Relaxed structures: Pnnm In4Se3(010) on F-43m InP(110)

1 cell of In4Se3(010) on 2 of InP(110), with [001] along [1-10]; the film is strained by +1.9% and −4.9% in the plane and +1.7% along its normal. The learned potential PET-MAD placed the film on the substrate, for up to three pairs of terminations. DFT then relaxed up to 6 Å on each side of the interface, with the rest of the substrate held and the rest of the film rigid, and the same atoms of each slab alone.

The strained slab of Pnnm In4Se3(010) alone (24 In and 18 Se atoms), relaxed in r2SCAN+rVV10:
42
Lattice="4.162 0 0 0 11.772 0 0 0 40.32" pbc="T T F"
Se 4.039 0.89 7.292
In 4.04 9.806 7.593
In 1.958 1.081 8.896
Se 1.959 10.272 9.866
In 1.959 2.382 11.336
In 4.04 10.36 11.665
Se 1.961 6.91 11.915
Se 4.04 1.05 12.551
In 1.958 4.576 13.032
In 4.043 8.079 13.212
Se 4.039 4.352 14.739
In 1.964 1.37 15.018
Se 1.964 10.297 15.111
In 4.041 6.867 15.691
In 4.045 10.22 16.776
In 1.964 3.941 17.435
Se 1.959 6.795 17.355
Se 4.04 0.963 17.733
In 4.048 8.784 19.144
In 1.958 0.764 19.457
Se 4.043 4.231 19.856
Se 1.965 10.12 20.457
In 4.048 6.641 20.867
In 1.963 2.913 21.175
Se 1.968 6.843 22.589
In 4.044 9.825 22.872
Se 4.044 0.897 22.968
In 1.964 4.328 23.55
In 1.962 0.969 24.631
Se 4.045 4.406 25.212
In 4.043 7.259 25.29
Se 1.968 10.231 25.589
In 1.969 2.213 27.093
In 4.047 10.468 27.306
Se 1.965 6.956 27.748
Se 4.05 1.049 28.39
In 1.965 4.487 28.644
In 4.048 8.259 28.984
Se 4.046 4.399 30.433
In 4.042 6.965 31.439
In 1.963 3.874 32.727
Se 1.962 6.742 33.041
